Relaxed structures from a DFT study of Al2O3 (R-3c); corundum-type structure, in shear on (0001) along [1-100]

They can include metastable forms, forms that only their symmetry keeps from distorting, and reference structures, such as a clean host or a free molecule. Many lattices were held, and may come from another functional.

The crystal (Al2O3), relaxed in r2SCAN with its shear strain held at 1.4% and its other strains free:
{"group": "C2/c", "cell": {"a": 8.245, "b": 4.752, "c": 5.096, "beta": 121.83}, "sites": [["Al", "8f", 0.1023, 0.25, 0.0555], ["O", "4e", 0, 0.4439, 0.25], ["O", "8f", 0.1533, 0.097, 0.7502]]}

The crystal (Al2O3), relaxed in r2SCAN with its shear strain held at 3.5% and its other strains free:
{"group": "C2/c", "cell": {"a": 8.259, "b": 4.745, "c": 5.053, "beta": 120.99}, "sites": [["Al", "8f", 0.1031, 0.2502, 0.0556], ["O", "4e", 0, 0.444, 0.25], ["O", "8f", 0.1536, 0.097, 0.7505]]}

The crystal (Al2O3), relaxed in r2SCAN with its shear strain held at 7% and its other strains free:
{"group": "C2/c", "cell": {"a": 8.289, "b": 4.733, "c": 4.989, "beta": 119.54}, "sites": [["Al", "8f", 0.1048, 0.2506, 0.0562], ["O", "4e", 0, 0.4445, 0.25], ["O", "8f", 0.1544, 0.0967, 0.7513]]}

The crystal (Al2O3), relaxed in r2SCAN with its shear strain held at 10.5% and its other strains free:
{"group": "C2/c", "cell": {"a": 8.332, "b": 4.717, "c": 4.937, "beta": 118.07}, "sites": [["Al", "8f", 0.1068, 0.2516, 0.0574], ["O", "4e", 0, 0.445, 0.25], ["O", "8f", 0.1557, 0.0959, 0.7529]]}

The crystal (Al2O3), relaxed in r2SCAN with its shear strain held at 14% and its other strains free:
{"group": "C2/c", "cell": {"a": 8.397, "b": 4.694, "c": 4.897, "beta": 116.6}, "sites": [["Al", "8f", 0.1096, 0.2532, 0.0596], ["O", "4e", 0, 0.4455, 0.25], ["O", "8f", 0.1576, 0.0941, 0.7559]]}

The crystal (Al2O3), relaxed in r2SCAN with its shear strain held at 21% and its other strains free:
{"group": "C2/c", "cell": {"a": 8.633, "b": 4.615, "c": 4.878, "beta": 113.8}, "sites": [["Al", "8f", 0.118, 0.2402, 0.0688], ["O", "4e", 0, 0.0525, 0.25], ["O", "8f", 0.1644, 0.4152, 0.772]]}

The crystal (Al2O3), relaxed in r2SCAN with its shear strain held at 19.25% and its other strains free:
{"group": "C2/c", "cell": {"a": 8.565, "b": 4.638, "c": 4.875, "beta": 114.5}, "sites": [["Al", "8f", 0.1158, 0.2578, 0.566], ["O", "4e", 0, 0.4467, 0.75], ["O", "8f", 0.1624, 0.0878, 0.2667]]}

The crystal (Al2O3), relaxed in r2SCAN with its shear strain held at 17.5% and its other strains free:
{"group": "C2/c", "cell": {"a": 8.501, "b": 4.659, "c": 4.878, "beta": 115.19}, "sites": [["Al", "8f", 0.1136, 0.256, 0.5636], ["O", "4e", 0, 0.4461, 0.75], ["O", "8f", 0.1606, 0.0904, 0.2623]]}

The crystal (Al2O3), relaxed in PBEsol with its shear strain held at 1.4% and its other strains free:
{"group": "C2/c", "cell": {"a": 8.278, "b": 4.771, "c": 5.11, "beta": 121.88}, "sites": [["Al", "8f", 0.1026, 0.25, 0.5562], ["O", "4e", 0, 0.4443, 0.75], ["O", "8f", 0.153, 0.0973, 0.2501]]}

The crystal (Al2O3), relaxed in PBEsol with its shear strain held at 3.5% and its other strains free:
{"group": "C2/c", "cell": {"a": 8.292, "b": 4.766, "c": 5.067, "beta": 121.03}, "sites": [["Al", "8f", 0.1034, 0.2501, 0.0564], ["O", "4e", 0, 0.4446, 0.25], ["O", "8f", 0.1533, 0.0974, 0.7503]]}

The crystal (Al2O3), relaxed in PBEsol with its shear strain held at 7% and its other strains free:
{"group": "C2/c", "cell": {"a": 8.318, "b": 4.754, "c": 5.003, "beta": 119.57}, "sites": [["Al", "8f", 0.1048, 0.2505, 0.5568], ["O", "4e", 0, 0.445, 0.75], ["O", "8f", 0.1541, 0.0974, 0.2506]]}

The crystal (Al2O3), relaxed in PBEsol with its shear strain held at 10.5% and its other strains free:
{"group": "C2/c", "cell": {"a": 8.358, "b": 4.739, "c": 4.948, "beta": 118.1}, "sites": [["Al", "8f", 0.1066, 0.2512, 0.5577], ["O", "4e", 0, 0.4455, 0.75], ["O", "8f", 0.1552, 0.0969, 0.2517]]}

The crystal (Al2O3), relaxed in PBEsol with its shear strain held at 14% and its other strains free:
{"group": "C2/c", "cell": {"a": 8.421, "b": 4.718, "c": 4.908, "beta": 116.63}, "sites": [["Al", "8f", 0.1092, 0.2527, 0.0597], ["O", "4e", 0, 0.4459, 0.25], ["O", "8f", 0.157, 0.0955, 0.7544]]}

The crystal (Al2O3), relaxed in PBEsol with its shear strain held at 21% and its other strains free:
{"group": "C2/c", "cell": {"a": 8.633, "b": 4.645, "c": 4.878, "beta": 113.78}, "sites": [["Al", "8f", 0.1168, 0.2416, 0.0675], ["O", "4e", 0, 0.0526, 0.25], ["O", "8f", 0.1633, 0.412, 0.7677]]}

The crystal (Al2O3), relaxed in PBEsol with its shear strain held at 24.5% and its other strains free:
{"group": "C2/c", "cell": {"a": 8.768, "b": 4.597, "c": 4.893, "beta": 112.34}, "sites": [["Al", "8f", 0.121, 0.2377, 0.073], ["O", "4e", 0, 0.0505, 0.25], ["O", "8f", 0.1672, 0.4188, 0.7791]]}

The crystal (Al2O3), relaxed in PBEsol with its shear strain held at 18.83% and its other strains free:
{"group": "C2/c", "cell": {"a": 8.556, "b": 4.671, "c": 4.88, "beta": 114.65}, "sites": [["Al", "8f", 0.1143, 0.2563, 0.0647], ["O", "4e", 0, 0.4469, 0.25], ["O", "8f", 0.161, 0.0908, 0.7625]]}

The crystal (Al2O3), relaxed in PBEsol with its shear strain held at 17.5% and its other strains free:
{"group": "C2/c", "cell": {"a": 8.514, "b": 4.686, "c": 4.884, "beta": 115.19}, "sites": [["Al", "8f", 0.1128, 0.2551, 0.0631], ["O", "4e", 0, 0.4465, 0.25], ["O", "8f", 0.1597, 0.0924, 0.7597]]}

The crystal (Al2O3), relaxed in RPBE with its shear strain held at 1.4% and its other strains free:
{"group": "C2/c", "cell": {"a": 8.39, "b": 4.834, "c": 5.186, "beta": 121.83}, "sites": [["Al", "8f", 0.1027, 0.25, 0.5564], ["O", "4e", 0, 0.4436, 0.75], ["O", "8f", 0.1534, 0.0968, 0.2505]]}

The crystal (Al2O3), relaxed in RPBE with its shear strain held at 3.5% and its other strains free:
{"group": "C2/c", "cell": {"a": 8.406, "b": 4.826, "c": 5.143, "beta": 120.99}, "sites": [["Al", "8f", 0.1036, 0.2501, 0.0566], ["O", "4e", 0, 0.4438, 0.25], ["O", "8f", 0.1537, 0.0967, 0.7512]]}

The crystal (Al2O3), relaxed in RPBE with its shear strain held at 7% and its other strains free:
{"group": "C2/c", "cell": {"a": 8.442, "b": 4.811, "c": 5.079, "beta": 119.56}, "sites": [["Al", "8f", 0.1054, 0.2506, 0.0573], ["O", "4e", 0, 0.444, 0.25], ["O", "8f", 0.1547, 0.0962, 0.7527]]}

The crystal (Al2O3), relaxed in RPBE with its shear strain held at 10.5% and its other strains free:
{"group": "C2/c", "cell": {"a": 8.493, "b": 4.793, "c": 5.027, "beta": 118.1}, "sites": [["Al", "8f", 0.1077, 0.2516, 0.559], ["O", "4e", 0, 0.4442, 0.75], ["O", "8f", 0.1561, 0.095, 0.2551]]}

The crystal (Al2O3), relaxed in RPBE with its shear strain held at 14% and its other strains free:
{"group": "C2/c", "cell": {"a": 8.57, "b": 4.766, "c": 4.992, "beta": 116.66}, "sites": [["Al", "8f", 0.111, 0.2534, 0.0619], ["O", "4e", 0, 0.4445, 0.25], ["O", "8f", 0.1584, 0.0926, 0.7596]]}

The crystal (Al2O3), relaxed in RPBE with its shear strain held at 17.5% and its other strains free:
{"group": "C2/c", "cell": {"a": 8.687, "b": 4.727, "c": 4.978, "beta": 115.27}, "sites": [["Al", "8f", 0.1154, 0.2566, 0.0666], ["O", "4e", 0, 0.4453, 0.25], ["O", "8f", 0.1619, 0.0879, 0.7677]]}

The crystal (Al2O3), relaxed in RPBE with its shear strain held at 21% and its other strains free:
{"group": "C2/c", "cell": {"a": 8.819, "b": 4.683, "c": 4.982, "beta": 113.85}, "sites": [["Al", "8f", 0.1199, 0.2396, 0.5723], ["O", "4e", 0, 0.053, 0.75], ["O", "8f", 0.1659, 0.4185, 0.2785]]}

The crystal (Al2O3), relaxed in RPBE with its shear strain held at 19.25% and its other strains free:
{"group": "C2/c", "cell": {"a": 8.753, "b": 4.705, "c": 4.978, "beta": 114.57}, "sites": [["Al", "8f", 0.1177, 0.2585, 0.0694], ["O", "4e", 0, 0.4461, 0.25], ["O", "8f", 0.1638, 0.0849, 0.7728]]}

The crystal (Al2O3), relaxed in RPBE with its shear strain held at 16.26% and its other strains free:
{"group": "C2/c", "cell": {"a": 8.643, "b": 4.742, "c": 4.981, "beta": 115.76}, "sites": [["Al", "8f", 0.1138, 0.2554, 0.0648], ["O", "4e", 0, 0.4451, 0.25], ["O", "8f", 0.1606, 0.0897, 0.7646]]}
